Relaxed crystal structures

Nb2O5 (C2), relaxed in r2SCAN:
{"group": "I2", "cell": {"a": 15.885, "b": 3.817, "c": 15.884, "beta": 90.01}, "sites": [["Nb", "2a", 0, 0.028, 0], ["Nb", "2b", 0.5, 0.2426, 0], ["Nb", "4c", 0.1033, -0.0138, 0.2183], ["Nb", "4c", -0.2184, -0.0002, 0.1033], ["Nb", "4c", 0.3215, -0.0199, 0.1186], ["Nb", "4c", -0.1186, 0.0057, 0.3215], ["O", "2a", 0, 0.5027, 0], ["O", "4c", 0.0506, -0.0081, 0.1157], ["O", "4c", -0.1158, 0.0008, 0.0507], ["O", "4c", 0.1114, 0.4878, 0.2504], ["O", "4c", -0.2505, 0.4982, 0.1114], ["O", "4c", 0.3394, 0.4854, 0.1493], ["O", "4c", -0.1492, 0.5005, 0.3395], ["O", "4c", 0.2146, -0.0105, 0.1772], ["O", "4c", -0.1773, -0.0039, 0.2146], ["O", "4c", 0.2787, -0.0104, 0.0136], ["O", "4c", -0.0135, -0.0041, 0.2787], ["O", "4c", 0.4413, -0.0162, 0.0784], ["O", "4c", -0.0783, 0.0021, 0.4413]]}

Nb2O5 (C2), relaxed in PBEsol:
{"group": "I2", "cell": {"a": 15.839, "b": 3.813, "c": 15.837, "beta": 90.01}, "sites": [["Nb", "2a", 0, 0.0224, 0], ["Nb", "2b", 0.5, 0.2412, 0], ["Nb", "4c", 0.1027, -0.0159, 0.2191], ["Nb", "4c", -0.2192, -0.001, 0.1027], ["Nb", "4c", 0.3215, -0.0215, 0.1194], ["Nb", "4c", -0.1193, 0.0043, 0.3215], ["O", "2a", 0, 0.5014, 0], ["O", "4c", 0.0507, -0.01, 0.1157], ["O", "4c", -0.1158, 0, 0.0508], ["O", "4c", 0.1115, 0.486, 0.2509], ["O", "4c", -0.251, 0.4971, 0.1115], ["O", "4c", 0.3396, 0.4836, 0.1497], ["O", "4c", -0.1496, 0.4994, 0.3396], ["O", "4c", 0.2146, -0.0118, 0.1775], ["O", "4c", -0.1775, -0.0056, 0.2147], ["O", "4c", 0.2786, -0.0122, 0.0135], ["O", "4c", -0.0135, -0.0053, 0.2785], ["O", "4c", 0.4412, -0.0182, 0.0784], ["O", "4c", -0.0783, 0.0012, 0.4412]]}

Nb2O5 (Fmm2), no spin, relaxed in r2SCAN:
{"group": "Fmm2", "cell": {"a": 20.88, "b": 45.029, "c": 3.817}, "sites": [["Nb", "8c", 0, 0.0423, 0.027], ["Nb", "8c", 0, 0.1282, -0.0169], ["Nb", "8c", 0, 0.2179, -0.0053], ["Nb", "16e", 0.1829, 0.0423, -0.0086], ["Nb", "16e", 0.1833, 0.128, -0.0044], ["Nb", "16e", 0.1828, 0.2171, -0.0049], ["O", "8c", 0, 0.0456, 0.5007], ["O", "8c", 0, 0.1353, 0.4934], ["O", "8c", 0, 0.2295, 0.4947], ["O", "16e", 0.2081, 0.0443, 0.4925], ["O", "16e", 0.2087, 0.1334, 0.4953], ["O", "16e", 0.2056, 0.2276, 0.4951], ["O", "4a", 0, 0, -0.0018], ["O", "8c", 0, 0.0883, -0.0082], ["O", "8c", 0, 0.1794, -0.0059], ["O", "8d", 0.19, 0, -0.0068], ["O", "16e", 0.1882, 0.0879, -0.0057], ["O", "16e", 0.1914, 0.1786, -0.0049], ["O", "16e", 0.0964, 0.0438, -0.0064], ["O", "16e", 0.0971, 0.1339, -0.0041], ["O", "16e", 0.0973, 0.2234, -0.0052]]}

Nb2O5 (Pmm2), no spin, relaxed in r2SCAN:
{"group": "Pmm2", "cell": {"a": 13.1, "b": 3.864, "c": 3.906}, "sites": [["Nb", "1a", 0, 0, 0.0075], ["Nb", "2e", 0.2941, 0, 0.0684], ["Nb", "1d", 0.5, 0.5, -0.065], ["O", "1b", 0, 0.5, 0.0588], ["O", "1a", 0, 0, 0.549], ["O", "2e", 0.1594, 0, 0.0469], ["O", "2f", 0.3443, 0.5, 0.0151], ["O", "2e", 0.3159, 0, 0.5328], ["O", "1c", 0.5, 0, 0.0089], ["O", "1d", 0.5, 0.5, 0.4845]]}

Nb2WO8 (Cm), no spin, relaxed in r2SCAN:
{"group": "Cm", "cell": {"a": 21.072, "b": 3.771, "c": 3.921, "beta": 90.85}, "sites": [["Nb", "2a", 0, 0, 0.06], ["Nb", "2a", 0.1807, 0, 0.0649], ["W", "2a", -0.1867, 0, -0.049], ["O", "2a", 0.4867, 0, 0.0016], ["O", "2a", -0.0018, 0, 0.5163], ["O", "2a", 0.095, 0, 0.0258], ["O", "2a", -0.1051, 0, 0.0113], ["O", "2a", 0.7123, 0, 0.0159], ["O", "2a", 0.2948, 0, 0.0128], ["O", "2a", 0.1902, 0, 0.5255], ["O", "2a", -0.1921, 0, 0.5035]]}

HoNb21O54 (P2), relaxed in r2SCAN:
{"group": "P2", "cell": {"a": 15.897, "b": 3.809, "c": 17.807, "beta": 100.88}, "sites": [["Ho", "1c", 0.5, 0.46, 0], ["Nb", "1a", 0, -0.0043, 0], ["Nb", "2e", 0.1985, -0.0434, -0.0898], ["Nb", "2e", -0.1561, -0.0394, -0.1941], ["Nb", "2e", 0.0486, -0.0417, -0.2861], ["Nb", "2e", 0.3576, -0.041, 0.1009], ["Nb", "2e", 0.3981, 0.4323, -0.4577], ["Nb", "2e", 0.1914, 0.4578, -0.3682], ["Nb", "2e", 0.2608, 0.46, -0.6586], ["Nb", "2e", 0.5377, 0.4595, -0.2542], ["Nb", "2e", 0.053, 0.4585, -0.5712], ["Nb", "2e", 0.3338, 0.4578, -0.1674], ["O", "1a", 0, 0.4703, 0], ["O", "2e", 0.2118, 0.4576, -0.109], ["O", "2e", -0.1684, 0.46, -0.2284], ["O", "2e", 0.0496, 0.4583, -0.3223], ["O", "2e", 0.3764, 0.4592, 0.1303], ["O", "2e", 0.102, -0.0413, -0.0491], ["O", "2e", -0.0787, -0.0341, -0.1032], ["O", "2e", 0.1239, -0.042, -0.1975], ["O", "2e", -0.0514, -0.0414, -0.2539], ["O", "2e", 0.2784, -0.0419, 0.0084], ["O", "2e", 0.2566, -0.0407, 0.1585], ["O", "2e", 0.4566, -0.0406, 0.059], ["O", "2e", 0.3907, -0.0467, -0.4471], ["O", "2e", 0.1539, -0.0419, -0.3599], ["O", "2e", 0.2341, -0.0402, -0.6818], ["O", "2e", 0.5573, -0.0407, -0.2232], ["O", "2e", 0.0255, -0.0415, -0.5926], ["O", "2e", 0.2991, -0.0422, -0.1611], ["O", "1d", 0.5, 0.4494, 0.5], ["O", "2e", 0.3536, 0.4595, -0.7093], ["O", "2e", 0.2785, 0.4558, -0.4192], ["O", "2e", 0.1515, 0.4591, -0.6062], ["O", "2e", 0.4355, 0.4588, -0.2036], ["O", "2e", 0.3262, 0.4571, -0.5615], ["O", "2e", 0.4706, 0.4579, -0.3483], ["O", "2e", 0.0825, 0.4584, -0.4658], ["O", "2e", 0.2468, 0.4581, -0.2694], ["O", "2e", 0.3759, 0.4577, -0.0663]]}

Nb2O5 (C2), relaxed in r2SCAN:
{"group": "C2", "cell": {"a": 22.614, "b": 3.823, "c": 11.861, "beta": 98.81}, "sites": [["Nb", "4c", 0.046, 0.03, 0.1487], ["Nb", "4c", 0.192, -0.0058, 0.0256], ["Nb", "4c", -0.1008, -0.0058, 0.2752], ["Nb", "4c", 0.1342, -0.0044, 0.4575], ["Nb", "4c", 0.281, -0.0053, 0.3343], ["O", "4c", 0.0483, 0.504, 0.1648], ["O", "4c", 0.2163, 0.4946, 0.0251], ["O", "4c", -0.1257, 0.4945, 0.2816], ["O", "4c", 0.1537, 0.495, 0.4955], ["O", "4c", 0.3073, 0.4948, 0.3528], ["O", "2a", 0, 0.0055, 0], ["O", "4c", 0.155, -0.0055, -0.1234], ["O", "4c", 0.1242, -0.0022, 0.0953], ["O", "4c", -0.0303, -0.0034, 0.2231], ["O", "4c", 0.0897, -0.001, 0.3201], ["O", "4c", 0.2445, -0.0055, 0.1897], ["O", "4c", 0.2171, -0.0053, 0.41], ["O", "4c", -0.0772, -0.0054, 0.4378]]}
